Relaxed structures from a DFT study of the reaction N-H* + Si2Cl6 → N-Si(SiCl3)Cl2* + HCl (first ligand exchange; SiCl3 = trichlorosilyl) on β-Si3N4(0001) with 6.0 NH2 and 6.0 NH per nm²

They can include metastable forms and reference structures, such as a clean host or a free molecule. Learned potentials proposed many of the starting structures, and made any amorphous part.

A slab (Cl5H44N69Si47), relaxed in r2SCAN+rVV10 with the first 60 atoms held:
165
Lattice="13.1581 0 0 -6.5791 11.3953 0 0 0 27.5" pbc="T T F"
H 10.907 0.976 6
H 6.859 1.361 6
H 1.971 1.461 6
H 4.328 4.775 6
H 0.28 5.159 6
H 8.55 5.26 6
H -2.251 8.573 6
H 6.859 8.958 6
H 1.971 9.058 6
H 4.546 1.866 6.36
H -0.657 2.727 6.36
H 9.269 3.005 6.359
H -2.033 5.664 6.36
H 5.922 6.525 6.36
H 2.689 6.803 6.359
H 4.546 9.463 6.36
H -0.657 10.323 6.36
H -3.89 10.602 6.359
N 8.772 0 7.197
Si 10.487 0.212 7.197
Si 7.731 1.379 7.197
Si 1.52 2.207 7.197
N -0.203 2.392 7.197
N 4.609 2.426 7.197
N 8.752 2.779 7.197
N 2.193 3.798 7.197
Si 3.908 4.011 7.197
Si 1.152 5.177 7.197
Si 8.099 6.006 7.197
N -1.97 6.225 7.197
N 6.376 6.191 7.197
N 2.173 6.577 7.197
N -4.386 7.597 7.197
Si -2.672 7.809 7.197
Si 7.731 8.975 7.197
Si 1.52 9.804 7.197
N -0.203 9.989 7.197
N 4.609 10.023 7.197
N -4.406 10.375 7.197
N 4.386 0 8.649
N 10.985 1.02 8.649
N 1.97 1.372 8.649
N 6.783 1.406 8.649
Si 5.059 1.591 8.649
Si -1.152 2.42 8.649
Si 9.251 3.586 8.649
N -2.193 3.799 8.649
N 4.406 4.818 8.649
N 0.203 5.205 8.649
N 8.549 5.171 8.649
Si -1.52 5.389 8.649
Si 5.427 6.218 8.649
Si 2.672 7.384 8.649
N 4.386 7.597 8.649
N -2.173 8.617 8.649
N 1.97 8.969 8.649
N 6.782 9.003 8.649
Si 5.059 9.188 8.649
Si -1.152 10.017 8.649
Si -3.908 11.183 8.649
Si 10.492 0.201 10.104
Si 7.738 1.391 10.103
Si 1.505 2.208 10.102
N -0.22 2.389 10.095
N 4.618 2.415 10.093
N 8.762 2.79 10.093
N 2.192 3.799 10.129
Si 3.913 3.999 10.101
Si 1.158 5.189 10.101
Si 8.086 6.006 10.102
N -1.962 6.212 10.093
N 6.361 6.19 10.094
N 2.181 6.593 10.096
N -4.385 7.597 10.129
Si -2.664 7.797 10.102
Si 7.739 8.986 10.101
Si 1.504 9.802 10.106
N -0.219 9.988 10.095
N 4.614 10.008 10.096
N -4.399 10.389 10.093
N 2.192 11.392 10.139
N 4.383 0.003 11.642
N 10.985 1 11.56
N 1.95 1.377 11.555
N 6.796 1.423 11.556
Si 5.075 1.587 11.553
Si -1.164 2.406 11.557
Si 9.249 3.601 11.554
N -2.191 3.798 11.643
N 4.408 4.803 11.554
N 0.216 5.225 11.554
N 8.531 5.172 11.554
Si -1.506 5.385 11.554
Si 5.419 6.205 11.556
Si 2.672 7.4 11.554
N -2.165 8.599 11.556
N 1.942 8.971 11.573
N 6.797 9.014 11.554
Si 5.08 9.185 11.556
Si -1.169 10.009 11.555
Si -3.914 11.201 11.554
N 4.388 7.597 11.653
N -0.156 2.422 12.935
N 4.553 2.45 12.932
N 8.765 2.721 12.933
N -2.018 6.249 12.934
N 6.425 6.215 12.936
N -0.165 10.044 12.937
N 4.562 10.057 12.933
N -4.404 10.322 12.934
Si 10.48 0.236 13.035
Si 7.719 1.374 13.025
Si 1.537 2.208 13.02
Si 3.897 4.022 13.016
Si 1.135 5.152 13.02
Si 8.12 6.003 13.019
N 2.189 6.516 12.951
Si -2.681 7.822 13.019
Si 7.73 8.958 13.016
Si 1.521 9.831 13.023
N 8.772 0.003 13.217
N 2.192 3.8 13.177
N -4.385 7.593 13.175
H 4.131 1.818 13.612
H 9.517 2.681 13.62
H -0.5 3.089 13.625
H -2.429 5.617 13.62
H 2.994 6.371 13.569
H 6.084 6.89 13.619
H -3.651 10.282 13.62
H -0.511 10.717 13.622
H 4.292 9.427 13.681
H 1.814 7.862 14.099
N 10.921 1.141 14.431
N 6.702 1.328 14.411
N 2.103 1.381 14.425
N 4.326 4.943 14.412
N 0.131 5.088 14.419
N 8.681 5.173 14.425
N -2.244 8.724 14.421
N 1.922 8.851 14.41
N 6.736 8.888 14.422
H 6.008 2.058 14.489
H -0.53 5.842 14.544
H 1.793 0.431 14.571
H 11.9 1.344 14.571
H 8.369 4.224 14.572
H 5.302 5.15 14.567
H -1.269 8.943 14.565
H 6.119 9.662 14.617
H 10.481 0.838 15.29
H 7.193 1.203 15.284
H 2.06 1.919 15.279
H 3.856 4.686 15.268
H 0.639 4.919 15.276
H 8.651 5.71 15.28
H -2.681 8.425 15.281
H 7.204 8.584 15.264
Si 2.247 8.95 16.043
Cl 4.185 9.502 16.524
Cl 1.97 7.074 16.855
Cl -0.927 10.503 17.027
Cl 8.431 0.889 17.416
Si 1.062 10.384 17.47
Cl 1.264 9.715 19.386

A slab (Cl5H44N69Si47), relaxed in r2SCAN+rVV10 with the first 60 atoms held:
165
Lattice="13.1581 0 0 -6.5791 11.3953 0 0 0 27.5" pbc="T T F"
H 10.907 0.976 6
H 6.859 1.361 6
H 1.971 1.461 6
H 4.328 4.775 6
H 0.28 5.159 6
H 8.55 5.26 6
H -2.251 8.573 6
H 6.859 8.958 6
H 1.971 9.058 6
H 4.546 1.866 6.36
H -0.657 2.727 6.36
H 9.268 3.005 6.359
H -2.033 5.664 6.36
H 5.922 6.525 6.36
H 2.69 6.803 6.359
H 4.546 9.463 6.36
H -0.657 10.323 6.36
H -3.89 10.602 6.359
N 8.772 0 7.197
Si 10.487 0.212 7.197
Si 7.731 1.378 7.197
Si 1.52 2.207 7.197
N -0.203 2.392 7.197
N 4.609 2.426 7.197
N 8.752 2.779 7.197
N 2.193 3.798 7.197
Si 3.908 4.011 7.197
Si 1.152 5.177 7.197
Si 8.099 6.006 7.197
N -1.97 6.225 7.197
N 6.376 6.19 7.197
N 2.173 6.577 7.197
N -4.386 7.597 7.197
Si -2.672 7.809 7.197
Si 7.731 8.975 7.197
Si 1.52 9.804 7.197
N -0.203 9.989 7.197
N 4.609 10.023 7.197
N -4.406 10.375 7.197
N 4.386 0 8.649
N 10.985 1.02 8.649
N 1.97 1.372 8.649
N 6.782 1.406 8.649
Si 5.059 1.591 8.649
Si -1.152 2.42 8.649
Si 9.251 3.586 8.649
N -2.193 3.798 8.649
N 4.406 4.818 8.649
N 0.203 5.205 8.649
N 8.549 5.171 8.649
Si -1.52 5.39 8.649
Si 5.427 6.218 8.649
Si 2.672 7.384 8.649
N 4.386 7.597 8.649
N -2.173 8.617 8.649
N 1.97 8.969 8.649
N 6.782 9.003 8.649
Si 5.059 9.188 8.649
Si -1.152 10.017 8.649
Si -3.908 11.183 8.649
Si 10.492 0.201 10.103
Si 7.738 1.39 10.104
Si 1.505 2.209 10.102
N -0.22 2.393 10.094
N 4.618 2.414 10.095
N 8.761 2.79 10.095
N 2.192 3.801 10.129
Si 3.913 3.998 10.101
Si 1.157 5.189 10.103
Si 8.086 6.006 10.102
N -1.963 6.212 10.094
N 6.36 6.19 10.094
N 2.181 6.591 10.096
N -4.386 7.597 10.128
Si -2.666 7.797 10.1
Si 7.739 8.988 10.101
Si 1.505 9.802 10.106
N -0.219 9.986 10.096
N 4.612 10.008 10.096
N -4.4 10.39 10.093
N 2.192 11.392 10.136
N 4.385 0.002 11.643
N 10.99 1 11.556
N 1.954 1.381 11.554
N 6.797 1.419 11.56
Si 5.078 1.587 11.556
Si -1.164 2.409 11.557
Si 9.246 3.602 11.558
N -2.193 3.8 11.648
N 4.409 4.801 11.554
N 0.216 5.233 11.559
N 8.528 5.173 11.556
Si -1.507 5.389 11.558
Si 5.419 6.203 11.555
Si 2.674 7.397 11.553
N 4.388 7.596 11.648
N -2.17 8.601 11.552
N 1.942 8.966 11.574
N 6.793 9.018 11.552
Si 5.076 9.184 11.554
Si -1.169 10.007 11.555
Si -3.913 11.203 11.553
N -0.152 2.431 12.932
N 4.567 2.449 12.939
N 8.755 2.723 12.939
N 6.419 6.218 12.938
N -2.025 6.258 12.935
N -0.167 10.032 12.941
N 4.555 10.05 12.933
N -4.407 10.328 12.932
Si 10.479 0.233 13.026
Si 7.719 1.368 13.03
Si 1.54 2.212 13.02
Si 3.903 4.018 13.018
Si 1.141 5.159 13.023
Si 8.113 6.007 13.02
N 2.202 6.52 12.957
Si -2.694 7.83 13.014
Si 7.724 8.967 13.014
Si 1.521 9.827 13.021
N 8.772 -0.001 13.193
N 2.196 3.804 13.177
N 8.762 7.598 13.17
H 4.156 1.818 13.626
H 9.507 2.686 13.627
H -0.495 3.102 13.619
H -2.438 5.626 13.621
H 3.019 6.353 13.553
H 6.077 6.891 13.622
H -3.652 10.278 13.616
H -0.514 10.709 13.621
H 4.248 9.418 13.666
H 1.896 7.874 14.123
N 10.936 1.141 14.413
N 6.727 1.287 14.436
N 2.104 1.387 14.426
N 4.331 4.939 14.41
N 0.134 5.107 14.419
N 8.676 5.182 14.428
N -2.279 8.75 14.408
N 1.955 8.869 14.431
N 6.735 8.911 14.427
H 11.915 1.359 14.525
H -0.539 5.85 14.537
H 1.8 0.435 14.572
H 6.059 2.027 14.595
H 8.365 4.234 14.579
H 5.304 5.156 14.564
H -1.305 8.955 14.569
H 6.119 9.69 14.608
H 10.518 0.831 15.278
H 7.213 1.033 15.286
H 2.065 1.925 15.28
H 3.866 4.678 15.269
H 0.625 4.923 15.283
H 8.646 5.722 15.281
H -2.719 8.441 15.264
H 7.233 8.649 15.266
Si 1.826 9.041 16.088
Cl 5.011 7.423 16.828
Cl 2.439 10.892 16.756
Cl -0.068 8.804 16.892
Cl 2.271 5.623 17.312
Si 3.051 7.526 17.387
Cl 2.961 8.133 19.332

A slab (Cl5H44N69Si47), relaxed in r2SCAN+rVV10 with the first 60 atoms held:
165
Lattice="13.1581 0 0 -6.5791 11.3953 0 0 0 27.5" pbc="T T F"
H 10.907 0.976 6
H 6.859 1.361 6
H 1.971 1.461 6
H 4.328 4.775 6
H 0.28 5.159 6
H 8.55 5.26 6
H -2.251 8.573 6
H 6.859 8.958 6
H 1.971 9.058 6
H 4.546 1.866 6.36
H -0.657 2.727 6.36
H 9.269 3.005 6.359
H -2.033 5.664 6.36
H 5.922 6.525 6.36
H 2.689 6.803 6.359
H 4.546 9.463 6.36
H -0.657 10.323 6.36
H -3.89 10.602 6.359
N 8.772 0 7.197
Si 10.487 0.212 7.197
Si 7.731 1.379 7.197
Si 1.52 2.207 7.197
N -0.203 2.392 7.197
N 4.609 2.426 7.197
N 8.752 2.779 7.197
N 2.193 3.798 7.197
Si 3.908 4.011 7.197
Si 1.152 5.177 7.197
Si 8.099 6.006 7.197
N -1.97 6.225 7.197
N 6.376 6.191 7.197
N 2.173 6.577 7.197
N -4.386 7.597 7.197
Si -2.672 7.809 7.197
Si 7.731 8.975 7.197
Si 1.52 9.804 7.197
N -0.203 9.989 7.197
N 4.609 10.023 7.197
N -4.406 10.375 7.197
N 4.386 0 8.649
N 10.985 1.02 8.649
N 1.97 1.372 8.649
N 6.783 1.406 8.649
Si 5.059 1.591 8.649
Si -1.152 2.42 8.649
Si 9.251 3.586 8.649
N -2.193 3.799 8.649
N 4.406 4.818 8.649
N 0.203 5.205 8.649
N 8.549 5.171 8.649
Si -1.52 5.389 8.649
Si 5.427 6.218 8.649
Si 2.672 7.384 8.649
N 4.386 7.597 8.649
N -2.173 8.617 8.649
N 1.97 8.969 8.649
N 6.782 9.003 8.649
Si 5.059 9.188 8.649
Si -1.152 10.017 8.649
Si -3.908 11.183 8.649
Si 10.492 0.201 10.105
Si 7.739 1.39 10.102
Si 1.504 2.208 10.102
N -0.221 2.389 10.096
N 4.618 2.415 10.092
N 8.763 2.79 10.093
N 2.191 3.799 10.13
Si 3.912 3.998 10.099
Si 1.158 5.189 10.102
Si 8.087 6.006 10.101
N -1.961 6.212 10.094
N 6.361 6.19 10.093
N 2.182 6.592 10.097
N -4.385 7.597 10.129
Si -2.664 7.797 10.102
Si 7.739 8.987 10.101
Si 1.504 9.802 10.106
N -0.219 9.987 10.095
N 4.614 10.008 10.097
N -4.4 10.39 10.093
N 2.192 11.391 10.138
N 4.382 0.004 11.639
N 10.983 0.999 11.563
N 1.95 1.379 11.556
N 6.796 1.422 11.553
Si 5.076 1.587 11.552
Si -1.165 2.404 11.56
Si 9.25 3.601 11.554
N -2.19 3.798 11.648
N 4.407 4.804 11.551
N 0.217 5.228 11.556
N 8.533 5.173 11.553
Si -1.505 5.387 11.557
Si 5.42 6.204 11.554
Si 2.673 7.398 11.555
N -2.167 8.6 11.554
N 1.939 8.967 11.575
N 6.797 9.015 11.555
Si 5.079 9.184 11.556
Si -1.171 10.009 11.552
Si -3.915 11.203 11.554
N 4.389 7.597 11.651
N -0.157 2.415 12.939
N 4.555 2.452 12.928
N 8.76 2.72 12.931
N 6.427 6.218 12.933
N -2.016 6.255 12.936
N -0.171 10.04 12.936
N 4.559 10.053 12.933
N -4.405 10.327 12.934
Si 10.472 0.23 13.034
Si 7.715 1.372 13.025
Si 1.537 2.208 13.022
Si 3.898 4.021 13.012
Si 1.138 5.154 13.022
Si 8.122 6.006 13.018
N 2.195 6.517 12.955
Si -2.68 7.828 13.021
Si 7.731 8.961 13.017
Si 1.513 9.825 13.024
N 2.193 3.801 13.177
N -4.384 7.596 13.176
N 2.185 11.394 13.21
H 4.152 1.82 13.618
H 9.507 2.686 13.624
H -0.504 3.081 13.629
H -2.428 5.623 13.623
H 3.009 6.359 13.559
H 6.085 6.892 13.616
H -3.653 10.288 13.621
H -0.522 10.71 13.62
H 4.298 9.423 13.684
H 1.855 7.861 14.134
N 10.91 1.122 14.441
N 6.695 1.333 14.406
N 2.104 1.386 14.429
N 4.337 4.942 14.402
N 0.134 5.089 14.416
N 8.682 5.176 14.424
N -2.249 8.737 14.423
N 1.91 8.857 14.43
N 6.737 8.893 14.424
H 6.038 2.088 14.531
H 5.315 5.148 14.549
H 1.792 0.438 14.582
H 11.887 1.32 14.596
H 8.369 4.228 14.573
H -0.542 5.825 14.558
H -1.271 8.923 14.587
H 6.125 9.669 14.622
H 10.449 0.831 15.293
H 7.139 1.062 15.27
H 2.068 1.929 15.281
H 3.874 4.684 15.261
H 0.609 4.856 15.277
H 8.654 5.714 15.278
H -2.704 8.436 15.274
H 7.208 8.586 15.264
Si 2.195 9.081 16.057
Cl 4.191 9.222 16.576
Cl 1.328 10.777 16.843
Cl -0.624 7.118 17.227
Cl 2.325 5.604 17.285
Si 1.384 7.419 17.493
Cl 1.688 8.028 19.415
